Relaxed structures from a DFT study of As on Ga's site at the inversion domain boundary of the type IDB* on (10-10) in GaN (P63mc)

They can include metastable forms and reference structures, such as a clean host or a free molecule. Learned potentials proposed many of the starting structures, and made any amorphous part.

A guest at one site (AsGa143N144), relaxed in r2SCAN:
288
Lattice="9.551 0 0 0 10.3685 0 0 0 33.1744" pbc="T T T"
Ga 3.192 0.008 0.778
Ga 9.543 0.008 0.778
N 3.221 3.266 0.846
N 9.514 3.266 0.846
N 6.367 3.207 0.871
Ga 3.196 5.195 0.86
Ga 6.367 5.162 0.87
Ga 9.539 5.195 0.86
N 0.001 8.409 0.877
N 3.183 8.41 0.877
N 6.367 8.401 0.875
Ga 6.367 10.355 0.859
N 1.592 0.816 1.273
Ga 1.592 2.619 1.69
N 4.764 0.613 1.79
N 7.971 0.612 1.79
Ga 4.769 2.571 1.776
Ga 7.966 2.57 1.776
N 1.592 5.816 1.8
N 4.783 5.81 1.804
N 7.952 5.81 1.804
Ga 1.592 7.77 1.791
Ga 4.775 7.76 1.787
Ga 7.96 7.76 1.787
N 1.592 3.169 3.602
N 4.772 3.176 3.635
N 7.963 3.176 3.635
Ga 1.592 5.139 3.626
Ga 4.779 5.136 3.629
Ga 7.956 5.136 3.629
N 4.77 8.372 3.645
N 7.965 8.372 3.645
As 1.593 10.318 3.617
Ga 4.776 10.322 3.622
Ga 7.959 10.322 3.621
N 1.592 8.324 3.724
Ga 6.368 2.536 4.542
Ga 0.01 2.55 4.541
Ga 3.175 2.55 4.542
Ga 6.368 7.721 4.547
N 0.005 0.565 4.633
N 3.181 0.565 4.634
N 6.368 0.583 4.556
N 3.189 5.751 4.565
N 6.368 5.77 4.559
N 9.547 5.751 4.565
Ga 3.212 7.692 4.585
Ga 9.523 7.692 4.585
N 0.004 3.172 6.392
N 3.181 3.172 6.392
N 6.368 3.178 6.389
Ga -0.001 5.117 6.414
Ga 3.185 5.117 6.414
Ga 6.368 5.124 6.405
N 3.19 8.354 6.417
N 6.368 8.363 6.394
N 9.546 8.354 6.417
Ga 6.368 10.308 6.407
Ga 3.191 10.291 6.475
Ga 9.545 10.291 6.474
N 1.592 0.562 7.32
N 4.788 0.568 7.31
N 7.947 0.568 7.309
Ga 1.592 2.546 7.288
Ga 4.778 2.549 7.281
Ga 7.958 2.549 7.281
N 1.592 5.744 7.296
N 4.778 5.748 7.295
N 7.958 5.748 7.295
Ga 1.592 7.721 7.292
Ga 4.785 7.728 7.294
Ga 7.95 7.728 7.294
N 1.592 2.625 9.233
N 4.776 2.625 9.228
N 7.96 2.625 9.228
Ga 1.592 5.82 9.245
Ga 4.777 5.82 9.243
Ga 7.959 5.82 9.243
N 1.592 7.802 9.234
N 4.779 7.802 9.235
N 7.957 7.802 9.235
Ga 1.592 0.645 9.262
Ga 4.782 0.645 9.253
Ga 7.954 0.645 9.253
N 3.187 0.011 10.132
N 6.368 0.01 10.138
N 9.548 0.011 10.132
Ga -0.001 3.252 10.114
Ga 3.185 3.252 10.114
Ga 6.368 3.252 10.112
N 0 5.195 10.128
N 3.185 5.195 10.128
N 6.368 5.195 10.129
Ga -0.001 8.434 10.113
Ga 3.185 8.434 10.113
Ga 6.368 8.434 10.118
Ga 3.185 0.666 11.973
Ga 6.368 0.667 11.975
Ga 9.55 0.666 11.973
N 0 2.616 11.958
N 3.184 2.616 11.958
N 6.368 2.616 11.958
Ga 0 5.851 11.969
Ga 3.184 5.851 11.969
Ga 6.368 5.851 11.969
N 0 7.8 11.959
N 3.184 7.8 11.959
N 6.368 7.8 11.962
N 1.592 0.024 12.877
N 4.776 0.024 12.88
N 7.96 0.024 12.88
Ga 1.592 3.254 12.874
Ga 4.776 3.255 12.875
Ga 7.959 3.255 12.875
N 1.592 5.208 12.876
N 4.776 5.208 12.876
N 7.96 5.208 12.876
Ga 1.592 8.438 12.875
Ga 4.776 8.438 12.877
Ga 7.96 8.438 12.877
Ga 1.592 0.667 14.716
Ga 4.776 0.667 14.718
Ga 7.96 0.667 14.718
N 1.592 2.62 14.712
N 4.776 2.62 14.712
N 7.959 2.62 14.712
Ga 1.592 5.851 14.715
Ga 4.776 5.851 14.715
Ga 7.959 5.851 14.715
N 1.592 7.804 14.712
N 4.776 7.803 14.713
N 7.96 7.803 14.713
N 0.001 0.028 15.629
N 3.184 0.028 15.629
N 6.368 0.028 15.63
Ga 0 3.26 15.63
Ga 3.184 3.26 15.63
Ga 6.368 3.26 15.63
N 0 5.213 15.629
N 3.184 5.213 15.629
N 6.368 5.213 15.629
Ga 0 8.444 15.63
Ga 3.184 8.444 15.63
Ga 6.368 8.444 15.63
Ga 0 0.671 17.467
Ga 3.184 0.671 17.467
Ga 6.368 0.671 17.468
N 0 2.624 17.465
N 3.184 2.624 17.465
N 6.368 2.624 17.465
Ga 0 5.855 17.467
Ga 3.184 5.855 17.467
Ga 6.368 5.855 17.467
N 0 7.808 17.465
N 3.184 7.808 17.465
N 6.368 7.808 17.466
N 1.592 0.033 18.38
N 4.776 0.033 18.38
N 7.96 0.033 18.38
Ga 1.592 3.265 18.382
Ga 4.776 3.265 18.382
Ga 7.96 3.265 18.382
N 1.592 5.217 18.381
N 4.776 5.217 18.381
N 7.96 5.217 18.381
Ga 1.592 8.449 18.382
Ga 4.776 8.449 18.382
Ga 7.96 8.449 18.382
Ga 1.592 0.674 20.219
Ga 4.776 0.674 20.22
Ga 7.96 0.674 20.22
N 1.592 2.628 20.217
N 4.776 2.628 20.218
N 7.96 2.628 20.218
Ga 1.592 5.858 20.221
Ga 4.776 5.858 20.221
Ga 7.959 5.858 20.221
N 1.592 7.812 20.217
N 4.776 7.812 20.218
N 7.96 7.812 20.218
N 0.001 0.038 21.131
N 3.183 0.038 21.131
N 6.368 0.038 21.131
Ga 0 3.273 21.128
Ga 3.184 3.273 21.128
Ga 6.368 3.273 21.129
N 0 5.222 21.134
N 3.184 5.222 21.134
N 6.368 5.222 21.134
Ga 0.001 8.457 21.128
Ga 3.183 8.457 21.128
Ga 6.368 8.457 21.128
Ga 0.001 0.68 22.977
Ga 3.183 0.68 22.977
Ga 6.368 0.679 22.978
N 0.001 2.624 22.967
N 3.183 2.624 22.967
N 6.368 2.624 22.967
Ga 0.001 5.863 22.981
Ga 3.183 5.863 22.981
Ga 6.368 5.863 22.981
N 0.001 7.807 22.965
N 3.183 7.807 22.965
N 6.368 7.807 22.965
N 4.774 0.049 23.849
N 7.961 0.049 23.849
N 1.592 0.051 23.854
Ga 1.592 3.256 23.855
Ga 4.775 3.256 23.853
Ga 7.96 3.256 23.853
N 1.592 5.237 23.86
N 4.775 5.237 23.858
N 7.96 5.237 23.858
Ga 1.592 8.439 23.853
Ga 4.775 8.438 23.851
Ga 7.96 8.438 23.851
N 1.592 3.196 25.798
N 4.774 3.196 25.796
N 7.961 3.196 25.796
Ga 1.592 5.176 25.808
Ga 4.774 5.176 25.806
Ga 7.961 5.176 25.806
N 1.592 8.38 25.797
N 4.774 8.379 25.794
N 7.961 8.379 25.794
Ga 1.592 10.361 25.8
Ga 4.772 10.361 25.794
Ga 7.963 10.361 25.794
N 0 0.625 26.679
N 3.184 0.625 26.679
N 6.367 0.626 26.661
Ga 0.001 2.569 26.679
Ga 3.183 2.569 26.679
Ga 6.367 2.569 26.673
N 0 5.809 26.692
N 3.184 5.809 26.692
N 6.367 5.808 26.687
Ga 0 7.753 26.679
Ga 3.184 7.753 26.679
Ga 6.367 7.75 26.673
N 0 3.212 28.523
N 3.184 3.212 28.523
N 6.367 3.213 28.515
Ga 0.001 5.16 28.535
Ga 3.183 5.16 28.535
Ga 6.367 5.159 28.53
N 0 8.395 28.524
N 3.184 8.395 28.524
N 6.367 8.391 28.516
Ga -0.001 10.347 28.523
Ga 3.185 10.347 28.523
Ga 6.367 10.341 28.494
N 1.592 0.624 29.421
N 4.791 0.622 29.402
N 7.944 0.622 29.402
Ga 1.592 2.577 29.442
Ga 4.779 2.576 29.435
Ga 7.956 2.576 29.435
N 1.592 5.808 29.446
N 4.777 5.804 29.442
N 7.958 5.804 29.442
Ga 1.592 7.764 29.445
Ga 4.777 7.756 29.437
Ga 7.957 7.756 29.437
Ga 4.803 10.347 31.234
Ga 7.932 10.347 31.234
Ga 1.592 0.005 31.27
N 1.592 3.218 31.283
N 4.78 3.22 31.272
N 7.955 3.22 31.272
Ga 1.592 5.17 31.287
Ga 4.776 5.169 31.283
Ga 7.959 5.169 31.283
N 1.592 8.413 31.283
N 4.784 8.394 31.277
N 7.951 8.394 31.277
N 3.236 0.622 32.105
N 9.499 0.622 32.104
N 6.367 0.623 32.195
Ga 3.188 2.569 32.194
Ga 6.367 2.579 32.194
Ga 9.547 2.569 32.194
N 3.185 5.825 32.198
N 6.367 5.805 32.211
N 9.55 5.825 32.198
Ga 0.001 7.775 32.196
Ga 3.183 7.775 32.196
Ga 6.367 7.757 32.202

A guest at one site (AsGa143N144), relaxed in r2SCAN:
288
Lattice="9.551 0 0 0 10.3685 0 0 0 33.1744" pbc="T T T"
Ga 3.204 5.129 0.836
Ga 9.529 5.129 0.836
N 3.205 3.183 0.857
N 6.367 3.197 0.864
N 9.528 3.183 0.857
Ga 6.366 5.155 0.869
N 0.01 8.392 0.878
N 3.171 8.392 0.878
N 6.366 8.375 0.878
Ga 0.001 10.341 0.886
Ga 3.181 10.341 0.886
Ga 6.367 10.323 0.872
N 1.591 5.697 1.664
N 4.776 0.598 1.794
N 7.957 0.598 1.794
Ga 4.782 2.552 1.783
Ga 7.951 2.552 1.783
Ga 1.591 2.682 1.81
N 4.773 5.79 1.789
N 7.96 5.79 1.789
Ga 1.591 7.648 1.751
Ga 4.765 7.742 1.797
Ga 7.968 7.743 1.797
N 1.591 0.706 1.851
N 4.794 3.182 3.616
N 7.939 3.182 3.616
N 1.591 3.322 3.628
Ga 4.802 5.13 3.629
Ga 7.931 5.13 3.629
Ga 1.591 5.406 3.632
N 1.591 7.578 3.627
N 4.763 8.394 3.638
N 7.97 8.394 3.638
As 1.591 10.324 3.636
Ga 4.768 10.343 3.629
Ga 7.965 10.343 3.629
N 0.046 0.708 4.523
N 3.136 0.708 4.523
Ga 6.367 2.546 4.545
Ga 0.02 2.68 4.532
Ga 3.162 2.68 4.532
Ga 6.367 7.744 4.541
N 6.367 0.594 4.553
N 3.283 5.694 4.617
N 9.45 5.694 4.617
N 6.367 5.798 4.551
Ga 3.216 7.643 4.563
Ga 9.517 7.643 4.563
N 0.001 3.192 6.412
N 3.181 3.192 6.412
N 6.367 3.208 6.381
Ga 3.198 5.13 6.438
Ga 9.535 5.13 6.438
Ga 6.367 5.16 6.4
N 3.185 8.4 6.372
N 6.367 8.384 6.388
N 9.548 8.4 6.372
Ga 0.007 10.34 6.395
Ga 3.175 10.34 6.395
Ga 6.366 10.323 6.401
N 1.591 0.586 7.283
N 4.771 0.592 7.266
N 7.962 0.592 7.266
Ga 1.591 2.567 7.283
Ga 4.78 2.574 7.273
Ga 7.953 2.574 7.272
N 1.591 5.782 7.286
N 4.786 5.778 7.309
N 7.947 5.778 7.309
Ga 1.591 7.761 7.262
Ga 4.772 7.757 7.277
Ga 7.961 7.757 7.277
Ga 1.591 0.656 9.234
Ga 4.772 0.659 9.224
Ga 7.961 0.658 9.224
N 1.591 2.635 9.227
N 4.776 2.638 9.219
N 7.957 2.638 9.219
Ga 4.78 5.849 9.244
Ga 7.953 5.849 9.244
Ga 1.591 5.851 9.23
N 1.591 7.832 9.215
N 4.774 7.832 9.225
N 7.959 7.832 9.225
N 3.184 0.03 10.115
N 6.366 0.033 10.109
N 9.549 0.03 10.115
Ga 3.184 3.27 10.101
Ga 6.367 3.268 10.104
Ga 9.549 3.27 10.101
N 0 5.215 10.119
N 3.182 5.215 10.119
N 6.367 5.212 10.132
Ga 0.001 8.454 10.103
Ga 3.181 8.454 10.103
Ga 6.366 8.457 10.104
N 3.184 2.633 11.949
N 9.549 2.633 11.949
Ga 3.184 0.684 11.957
Ga 6.366 0.683 11.954
Ga 9.549 0.683 11.957
N 6.366 2.631 11.951
Ga 0 5.866 11.96
Ga 3.182 5.866 11.96
Ga 6.366 5.867 11.967
N 0 7.816 11.95
N 3.182 7.816 11.95
N 6.366 7.818 11.951
N 1.591 0.039 12.867
N 4.775 0.039 12.867
N 7.958 0.039 12.867
Ga 1.591 3.269 12.865
Ga 4.775 3.269 12.867
Ga 7.958 3.269 12.867
N 1.591 5.223 12.871
N 4.773 5.223 12.873
N 7.96 5.223 12.873
Ga 1.591 8.453 12.867
Ga 4.774 8.453 12.867
Ga 7.959 8.453 12.867
Ga 1.591 0.679 14.707
Ga 4.775 0.678 14.707
Ga 7.958 0.678 14.707
N 1.591 2.631 14.705
N 4.775 2.631 14.706
N 7.958 2.631 14.706
Ga 1.591 5.863 14.709
Ga 4.774 5.863 14.71
Ga 7.959 5.863 14.71
N 1.591 7.816 14.707
N 4.774 7.816 14.707
N 7.959 7.816 14.707
N 3.183 0.039 15.624
N 6.366 0.039 15.624
N 9.55 0.039 15.624
Ga -0.001 3.27 15.624
Ga 3.183 3.27 15.624
Ga 6.366 3.27 15.624
N 0 5.223 15.626
N 3.182 5.223 15.626
N 6.366 5.223 15.626
Ga -0.001 8.454 15.624
Ga 3.183 8.454 15.624
Ga 6.366 8.454 15.624
Ga -0.001 0.678 17.462
Ga 3.183 0.678 17.462
Ga 6.366 0.678 17.463
N -0.001 2.631 17.462
N 3.183 2.631 17.462
N 6.366 2.631 17.462
Ga -0.001 5.862 17.464
Ga 3.183 5.862 17.464
Ga 6.366 5.862 17.464
N -0.001 7.815 17.463
N 3.183 7.815 17.463
N 6.366 7.815 17.462
N 1.591 0.039 18.38
N 4.775 0.039 18.38
N 7.958 0.039 18.38
Ga 1.591 3.27 18.379
Ga 4.775 3.27 18.379
Ga 7.958 3.27 18.379
N 1.591 5.223 18.381
N 4.775 5.223 18.381
N 7.958 5.223 18.381
Ga 1.591 8.455 18.38
Ga 4.775 8.455 18.379
Ga 7.958 8.455 18.379
Ga 1.591 0.676 20.221
Ga 4.775 0.676 20.221
Ga 7.958 0.676 20.221
N 1.591 2.63 20.217
N 4.775 2.631 20.217
N 7.958 2.631 20.217
Ga 1.591 5.861 20.22
Ga 4.775 5.861 20.22
Ga 7.958 5.861 20.22
N 1.591 7.815 20.218
N 4.775 7.815 20.218
N 7.958 7.815 20.218
N -0.001 0.04 21.137
N 3.183 0.04 21.137
N 6.366 0.04 21.137
Ga -0.001 3.274 21.128
Ga 3.183 3.274 21.128
Ga 6.366 3.274 21.128
N -0.001 5.224 21.136
N 3.183 5.224 21.136
N 6.366 5.224 21.136
Ga -0.001 8.458 21.129
Ga 3.183 8.458 21.129
Ga 6.366 8.458 21.129
Ga -0.001 0.677 22.985
Ga 3.183 0.677 22.985
Ga 6.366 0.677 22.985
N -0.001 2.621 22.968
N 3.183 2.621 22.968
N 6.366 2.621 22.969
Ga -0.001 5.862 22.983
Ga 3.183 5.862 22.983
Ga 6.366 5.862 22.983
N -0.001 7.806 22.97
N 3.183 7.806 22.97
N 6.366 7.806 22.97
N 1.591 0.049 23.866
N 4.775 0.049 23.867
N 7.958 0.049 23.867
Ga 1.591 3.252 23.855
Ga 4.774 3.252 23.855
Ga 7.958 3.252 23.855
N 1.591 5.233 23.863
N 4.774 5.233 23.862
N 7.959 5.233 23.862
Ga 1.591 8.436 23.857
Ga 4.775 8.437 23.857
Ga 7.958 8.437 23.857
N 1.591 3.185 25.801
N 4.774 3.185 25.8
N 7.959 3.185 25.8
Ga 1.591 5.167 25.809
Ga 4.774 5.167 25.807
Ga 7.959 5.167 25.807
N 1.591 8.37 25.804
N 4.774 8.37 25.803
N 7.958 8.37 25.803
Ga 1.591 10.351 25.813
Ga 4.775 10.351 25.813
Ga 7.958 10.351 25.813
N -0.001 0.612 26.701
N 3.183 0.612 26.701
N 6.366 0.612 26.702
Ga -0.001 2.557 26.682
Ga 3.183 2.557 26.682
Ga 6.366 2.557 26.68
N -0.001 5.797 26.694
N 3.183 5.797 26.694
N 6.366 5.798 26.69
Ga 3.183 7.742 26.684
Ga 6.366 7.742 26.684
Ga 9.55 7.742 26.684
N -0.001 3.195 28.529
N 3.183 3.195 28.529
N 6.366 3.194 28.527
Ga 3.183 5.145 28.535
Ga 6.366 5.144 28.528
Ga 9.55 5.145 28.535
N -0.001 8.379 28.532
N 3.183 8.379 28.532
N 6.366 8.38 28.531
Ga -0.001 10.329 28.541
Ga 3.182 10.329 28.541
Ga 6.366 10.329 28.544
Ga 1.591 2.56 29.447
Ga 4.775 2.558 29.444
Ga 7.958 2.558 29.444
N 1.591 5.787 29.444
N 4.778 5.789 29.438
N 7.955 5.789 29.438
Ga 1.591 7.74 29.447
Ga 4.775 7.743 29.448
Ga 7.958 7.743 29.448
N 1.591 0.605 29.455
N 4.773 0.603 29.457
N 7.96 0.603 29.457
N 1.591 3.197 31.287
N 4.775 3.193 31.282
N 7.958 3.193 31.282
Ga 4.78 5.148 31.274
Ga 7.953 5.148 31.274
Ga 1.591 5.154 31.286
N 1.591 8.378 31.288
N 4.777 8.382 31.29
N 7.956 8.382 31.29
Ga 1.591 10.327 31.291
Ga 4.774 10.332 31.296
Ga 7.959 10.332 31.296
N 0.007 0.6 32.222
N 3.175 0.6 32.222
N 6.366 0.604 32.213
Ga 3.183 2.554 32.201
Ga 6.366 2.559 32.203
Ga 9.55 2.554 32.201
N 3.196 5.793 32.18
N 6.366 5.786 32.2
N 9.537 5.793 32.18
Ga 3.185 7.744 32.207
Ga 6.366 7.739 32.21
Ga 9.548 7.744 32.207

A guest at one site (AsGa143N144), relaxed in r2SCAN:
288
Lattice="9.551 0 0 0 10.3685 0 0 0 33.1744" pbc="T T T"
N 9.511 8.352 0.844
Ga 9.472 10.299 0.808
N 3.169 3.175 0.869
N 6.353 3.181 0.864
N 9.534 3.175 0.865
Ga 3.172 5.132 0.868
Ga 6.345 5.135 0.868
Ga 9.526 5.125 0.863
N 3.149 8.369 0.868
N 6.339 8.371 0.864
Ga 3.164 10.319 0.868
Ga 6.324 10.324 0.869
N 1.493 0.577 1.721
Ga 1.549 7.695 1.741
N 4.741 0.597 1.809
N 7.928 0.585 1.767
Ga 7.942 2.54 1.786
Ga 1.575 2.558 1.789
Ga 4.763 2.555 1.801
N 1.572 5.753 1.78
N 4.756 5.795 1.78
N 7.94 5.764 1.787
Ga 4.749 7.745 1.791
Ga 7.927 7.712 1.777
N 1.636 3.172 3.635
N 4.822 3.248 3.608
N 7.982 3.171 3.626
Ga 1.596 5.138 3.635
Ga 7.95 5.125 3.632
Ga 4.783 5.176 3.627
N 1.503 8.311 3.587
N 4.755 8.396 3.628
N 7.941 8.352 3.612
As 1.67 10.298 3.588
Ga 7.98 10.297 3.595
Ga 4.834 10.365 3.683
N 0.057 0.55 4.481
Ga 0.033 2.549 4.53
Ga 6.376 2.536 4.547
Ga 3.169 7.75 4.543
Ga 6.349 7.74 4.546
Ga 9.497 7.686 4.549
N 6.482 0.593 4.551
Ga 3.27 2.614 4.601
N 9.543 5.749 4.552
N 3.178 5.801 4.551
N 6.373 5.793 4.553
N 3.648 0.826 4.853
N 0.02 3.183 6.374
N 6.377 3.198 6.387
N 3.202 3.264 6.444
Ga 0.007 5.134 6.406
Ga 6.37 5.144 6.403
Ga 3.193 5.183 6.423
N 0.004 8.382 6.37
N 3.187 8.405 6.38
N 6.379 8.396 6.38
Ga 0.048 10.32 6.402
Ga 6.401 10.345 6.407
Ga 3.274 10.361 6.474
N 1.627 0.595 7.29
N 8.013 0.59 7.275
Ga 4.79 2.546 7.288
Ga 1.617 2.581 7.281
Ga 7.974 2.57 7.27
N 1.587 5.795 7.284
N 4.793 5.804 7.285
N 7.968 5.773 7.282
Ga 1.599 7.77 7.273
Ga 4.788 7.779 7.277
Ga 7.964 7.758 7.273
N 4.865 0.567 7.401
Ga 1.614 0.669 9.241
Ga 7.986 0.665 9.232
N 1.604 2.647 9.229
N 7.971 2.646 9.218
N 4.79 2.655 9.246
Ga 7.971 5.848 9.23
Ga 1.6 5.856 9.232
Ga 4.788 5.856 9.232
N 1.605 7.839 9.22
N 4.789 7.839 9.225
N 7.973 7.83 9.218
Ga 4.82 0.674 9.301
N 0.022 0.036 10.125
N 3.201 0.039 10.139
Ga 0.011 3.274 10.105
Ga 3.196 3.281 10.109
Ga 6.383 3.279 10.11
N 0.011 5.22 10.119
N 3.193 5.227 10.117
N 6.38 5.224 10.121
Ga 0.013 8.461 10.104
Ga 3.197 8.465 10.108
Ga 6.384 8.46 10.109
N 6.415 0.033 10.156
Ga 0.014 0.687 11.966
Ga 3.194 0.69 11.973
Ga 6.393 0.689 11.983
N 0.009 2.637 11.954
N 3.192 2.64 11.959
N 6.381 2.639 11.96
Ga 0.009 5.871 11.96
Ga 3.193 5.873 11.96
Ga 6.378 5.872 11.962
N 0.01 7.821 11.952
N 3.194 7.822 11.954
N 6.379 7.82 11.956
N 1.602 0.043 12.88
N 4.79 0.045 12.878
N 7.98 0.042 12.888
Ga 1.6 3.274 12.871
Ga 4.786 3.274 12.871
Ga 7.971 3.275 12.874
N 1.601 5.229 12.872
N 4.785 5.228 12.872
N 7.97 5.228 12.874
Ga 1.601 8.458 12.87
Ga 4.786 8.459 12.87
Ga 7.971 8.457 12.872
Ga 1.598 0.682 14.716
Ga 4.783 0.682 14.715
Ga 7.97 0.682 14.72
N 1.597 2.635 14.712
N 4.782 2.635 14.712
N 7.966 2.635 14.714
Ga 1.598 5.866 14.71
Ga 4.781 5.866 14.71
Ga 7.966 5.866 14.712
N 1.597 7.819 14.71
N 4.781 7.819 14.71
N 7.966 7.818 14.712
N 0.009 0.041 15.635
N 3.191 0.041 15.631
N 6.375 0.041 15.632
Ga 0.006 3.273 15.629
Ga 3.189 3.273 15.627
Ga 6.373 3.273 15.628
N 0.006 5.226 15.629
N 3.189 5.226 15.627
N 6.373 5.226 15.628
Ga 0.006 8.456 15.628
Ga 3.189 8.457 15.626
Ga 6.373 8.457 15.627
Ga 0.003 0.679 17.47
Ga 3.186 0.679 17.467
Ga 6.369 0.679 17.468
N 0.001 2.632 17.467
N 3.185 2.632 17.466
N 6.368 2.632 17.466
Ga 0.002 5.863 17.466
Ga 3.185 5.863 17.465
Ga 6.369 5.863 17.465
N 0.001 7.816 17.466
N 3.185 7.816 17.465
N 6.368 7.816 17.465
N 1.594 0.039 18.385
N 4.777 0.039 18.384
N 7.961 0.039 18.385
Ga 1.593 3.271 18.382
Ga 4.776 3.271 18.381
Ga 7.96 3.271 18.382
N 1.593 5.223 18.383
N 4.777 5.223 18.383
N 7.96 5.223 18.383
Ga 1.593 8.455 18.381
Ga 4.776 8.455 18.381
Ga 7.96 8.455 18.381
Ga 1.589 0.675 20.223
Ga 4.772 0.675 20.222
Ga 7.956 0.675 20.223
N 1.588 2.629 20.22
N 4.772 2.629 20.22
N 7.955 2.629 20.22
Ga 1.589 5.859 20.222
Ga 4.772 5.859 20.221
Ga 7.956 5.859 20.221
N 1.588 7.813 20.22
N 4.772 7.813 20.219
N 7.955 7.813 20.22
N 3.18 0.037 21.138
N 6.364 0.037 21.138
N 9.548 0.037 21.138
Ga 3.179 3.272 21.129
Ga 6.363 3.272 21.129
Ga 9.547 3.272 21.129
N 3.18 5.221 21.138
N 6.364 5.221 21.138
N 9.547 5.221 21.138
Ga 3.179 8.456 21.128
Ga 6.363 8.456 21.128
Ga 9.547 8.456 21.129
Ga 3.175 0.673 22.983
Ga 6.359 0.673 22.984
Ga 9.543 0.673 22.984
N 3.175 2.617 22.97
N 6.359 2.617 22.97
N 9.542 2.617 22.97
Ga 3.176 5.857 22.984
Ga 6.359 5.857 22.984
Ga 9.543 5.857 22.984
N 3.174 7.801 22.969
N 6.359 7.801 22.969
N 9.542 7.801 22.969
N 1.583 0.044 23.864
N 4.767 0.043 23.863
N 7.951 0.044 23.864
Ga 1.583 3.247 23.855
Ga 4.766 3.247 23.854
Ga 7.95 3.247 23.855
N 1.584 5.228 23.865
N 4.767 5.228 23.864
N 7.951 5.228 23.865
Ga 1.583 8.431 23.854
Ga 4.766 8.431 23.853
Ga 7.95 8.431 23.854
N 1.577 3.178 25.801
N 4.76 3.178 25.801
N 7.944 3.178 25.801
Ga 1.578 5.159 25.809
Ga 4.761 5.159 25.809
Ga 7.945 5.159 25.809
N 1.576 8.362 25.8
N 4.759 8.362 25.799
N 7.943 8.362 25.8
Ga 1.577 10.343 25.808
Ga 4.76 10.343 25.806
Ga 7.944 10.343 25.808
N 3.169 0.604 26.694
N 6.35 0.604 26.692
N 9.536 0.604 26.695
Ga 3.168 2.549 26.68
Ga 6.351 2.549 26.679
Ga 9.536 2.548 26.68
N 3.169 5.788 26.696
N 6.352 5.788 26.695
N 9.537 5.788 26.697
Ga 3.168 7.732 26.678
Ga 6.35 7.732 26.677
Ga 9.535 7.732 26.679
N 3.165 3.184 28.528
N 6.347 3.184 28.527
N 9.533 3.183 28.529
Ga 3.166 5.133 28.535
Ga 6.348 5.133 28.534
Ga 9.533 5.133 28.535
N 3.164 8.368 28.526
N 6.344 8.368 28.525
N 9.531 8.368 28.527
Ga 3.164 10.318 28.532
Ga 6.343 10.318 28.528
Ga 9.531 10.318 28.533
N 1.573 0.591 29.443
N 4.753 0.592 29.446
N 7.933 0.593 29.434
Ga 1.574 2.545 29.443
Ga 4.756 2.547 29.444
Ga 7.939 2.547 29.441
N 1.574 5.775 29.447
N 4.757 5.776 29.447
N 7.94 5.775 29.445
Ga 1.572 7.729 29.44
Ga 4.754 7.73 29.442
Ga 7.936 7.729 29.436
N 1.573 3.179 31.285
N 4.754 3.182 31.285
N 7.937 3.181 31.282
Ga 1.573 5.132 31.284
Ga 4.755 5.135 31.285
Ga 7.935 5.132 31.282
N 1.568 8.364 31.281
N 4.749 8.367 31.283
N 7.928 8.365 31.275
Ga 1.567 10.316 31.279
Ga 4.749 10.319 31.283
Ga 7.92 10.318 31.266
N 3.156 0.588 32.207
N 6.337 0.589 32.201
N 9.513 0.589 32.166
Ga 3.164 2.542 32.203
Ga 6.346 2.543 32.203
Ga 9.529 2.541 32.197
N 3.163 5.773 32.204
N 6.347 5.774 32.203
N 9.529 5.767 32.199
Ga 3.16 7.727 32.2
Ga 6.34 7.727 32.201
Ga 9.52 7.718 32.182
